Relaxed surfaces of BiNa3O4 (P2/c)

Miller indices refer to the conventional cell with roughly a = 5.9 Å, b = 6.7 Å, c = 5.7 Å, beta = 109.8°. A slab's termination, or an adsorbate's site, needn't be the most stable one. Unless it was free, the lattice is the bulk crystal's, which may come from another functional.

A (10-1) slab (6 Bi, 18 Na and 24 O atoms), relaxed in r2SCAN:
48
Lattice="6.607 0 0 0 6.6746 0 0 0 26.9477" pbc="T T F"
O 5.639 2.257 7.416
O 2.816 6.096 7.382
Na 0.917 0.847 7.524
Na 0.95 4.064 7.535
Na 4.185 4.18 7.546
Bi 4.142 0.918 7.714
O 2.677 2.379 7.699
O 5.761 5.992 7.822
O 4.312 0.713 9.811
O 0.726 4.35 9.836
Na 5.821 2.551 9.949
Na 2.518 5.818 9.948
Bi 5.834 5.753 9.943
Na 2.48 2.698 9.966
O 4.322 4.368 10.028
O 0.717 0.677 10.139
O 5.892 5.992 12.103
O 2.283 2.314 12.227
Bi 0.784 0.914 12.299
Na 4.088 0.865 12.285
Na 4.093 4.023 12.299
Na 0.784 4.128 12.305
O 5.89 2.312 12.379
O 2.291 6.001 12.486
O 0.85 0.674 14.461
Na 2.357 2.547 14.643
Na 5.654 2.652 14.649
O 3.857 4.363 14.568
Bi 2.356 5.761 14.648
O 0.858 4.36 14.721
Na 5.66 5.81 14.663
O 3.856 0.683 14.844
O 2.424 5.998 16.809
O 5.426 2.306 16.92
Na 0.622 0.856 17
Bi 3.914 0.922 17.005
Na 0.66 3.976 16.981
Na 3.927 4.124 16.999
O 2.414 2.325 17.111
O 5.436 5.962 17.137
O 3.987 0.683 19.126
O 0.464 4.296 19.249
Bi 5.606 5.757 19.233
Na 5.563 2.495 19.402
Na 2.191 2.611 19.412
Na 2.223 5.828 19.424
O 4.108 4.418 19.531
O 0.324 0.578 19.566

A (010) slab (4 Bi, 12 Na and 16 O atoms), relaxed in r2SCAN:
32
Lattice="5.6526 0 0 -1.9817 5.4934 0 0 0 26.8045" pbc="T T F"
Na 1.413 0 7.561
Na 3.249 2.747 7.745
O 5.028 1.293 7.782
O 1.47 4.2 7.782
Bi 4.239 0 9.127
Na 0.422 2.747 9.186
O 2.394 1.167 9.37
O -1.549 4.327 9.37
O 5.237 1.131 10.747
O 1.26 4.363 10.747
Bi 1.413 0 10.977
Na 3.249 2.747 10.953
O 2.182 1.294 12.373
O -1.337 4.2 12.373
Na 4.239 0 12.612
Na 0.422 2.747 12.708
Na 3.249 2.747 14.096
Na 1.413 0 14.192
O 5.008 1.294 14.431
O 1.489 4.2 14.431
Bi 4.239 0 15.827
Na 0.422 2.747 15.852
O 2.411 1.131 16.057
O -1.566 4.363 16.057
O 5.22 1.167 17.435
O 1.277 4.327 17.435
Na 3.249 2.747 17.619
Bi 1.413 0 17.677
O 2.201 1.293 19.023
O -1.357 4.2 19.023
Na 0.422 2.747 19.06
Na 4.239 0 19.244

A (011) slab (6 Bi, 18 Na and 24 O atoms), relaxed in r2SCAN:
48
Lattice="5.8399 0 0 1.9182 8.5337 0 0 0 26.4644" pbc="T T F"
O 1.04 0.439 7.495
Na 6.131 2.727 7.475
Na 4.113 6.947 7.496
O 5.264 4.936 7.762
O 4.372 1.687 8.592
Na 3.462 3.909 8.638
O 2.157 6.358 8.668
Bi 7.316 8.456 8.753
O 5.552 7.421 9.396
Na 2.372 1.173 9.527
O 1.406 3.469 9.48
Bi 6.309 5.306 9.457
O 0.452 0.251 10.537
Na 5.35 2.4 10.655
O 4.605 4.669 10.714
Na 3.358 6.686 10.688
O 7.039 5.726 11.488
Na 2.401 3.673 11.637
Na 6.284 8.036 11.732
O 3.44 1.648 11.966
Na 1.466 0.659 12.611
Bi 5.36 5.098 12.728
O 4.413 6.918 12.694
O 6.107 3.038 12.816
O 3.654 4.09 13.649
Bi 4.402 2.031 13.736
O 5.348 0.21 13.77
Na 2.456 6.469 13.854
O 6.322 5.48 14.498
Na 5.396 7.626 14.732
Na 1.521 3.455 14.827
O 2.722 1.402 14.977
Na 0.564 0.442 15.776
O 5.157 2.459 15.75
Na 4.412 4.728 15.809
O 3.469 6.877 15.927
Na 1.55 5.955 16.938
Bi 3.453 1.822 17.008
O 2.516 3.659 16.984
O 6.128 8.241 17.069
Bi 4.364 7.206 17.711
O 1.764 0.77 17.796
Na 6.3 3.22 17.827
O 5.39 5.441 17.873
O 4.498 2.192 18.702
Na 5.649 0.181 18.969
Na 3.63 4.401 18.99
O 2.882 6.689 18.969

A (021) slab (8 Bi, 24 Na and 32 O atoms), relaxed in r2SCAN:
64
Lattice="5.8399 0 0 -2.0036 12.5556 0 0 0 27.0368" pbc="T T F"
O 3.104 0.069 7.48
Na -0.841 11.617 7.73
Na 2.145 2.057 7.842
O 0.983 3.855 8.533
O 3.189 10.581 8.581
O 0.128 1.004 8.701
Bi 2.239 12.304 9.092
Na 1.421 9.239 9.246
Na 0.312 5.906 9.296
Bi 5.347 2.922 9.539
O 3.57 1.778 9.834
O 4.35 4.654 9.999
O 0.588 11.228 10.111
O -0.365 7.932 10.175
Na -1.516 9.98 10.519
Na 1.351 0.577 10.743
Na 2.36 3.825 10.699
Na 3.545 6.73 10.776
O 3.047 12.008 11.16
O 0.431 2.626 11.315
O 1.462 5.991 11.44
O 2.21 8.974 11.47
Bi 0.528 7.729 12.017
Bi 1.42 10.983 12.105
Na 4.343 1.519 12.187
Na -0.494 4.6 12.169
O -0.256 9.669 12.617
O 2.463 0.137 12.713
O 4.628 6.746 12.942
O 3.451 3.47 13.145
Na 1.489 2.284 13.385
Na 2.388 5.453 13.532
Na 3.452 8.74 13.505
Na -1.489 11.909 13.651
O 2.389 10.724 13.891
O 1.212 7.447 14.095
O 5.381 1.501 14.324
O 0.256 4.524 14.42
Na 3.501 0.118 14.85
Bi 4.42 3.21 14.931
Na 0.494 9.593 14.868
Bi -0.528 6.464 15.02
O 3.63 5.219 15.566
O 4.378 8.203 15.596
O -0.431 11.567 15.722
O 2.792 2.185 15.877
Na 0.652 1.061 16.294
Na 2.295 7.463 16.261
Na 3.48 10.368 16.337
Na 1.516 4.213 16.518
O 5.252 2.966 16.926
O 0.365 6.261 16.862
O 1.49 9.539 17.038
O 2.27 12.415 17.203
Bi 0.493 11.271 17.498
Na -0.312 8.288 17.741
Na 4.419 4.955 17.791
Bi 3.601 1.89 17.945
O 1.875 0.634 18.336
O 2.651 3.612 18.456
O -0.983 10.338 18.504
Na 3.695 12.136 19.195
Na 0.841 2.576 19.307
O 4.739 1.569 19.556
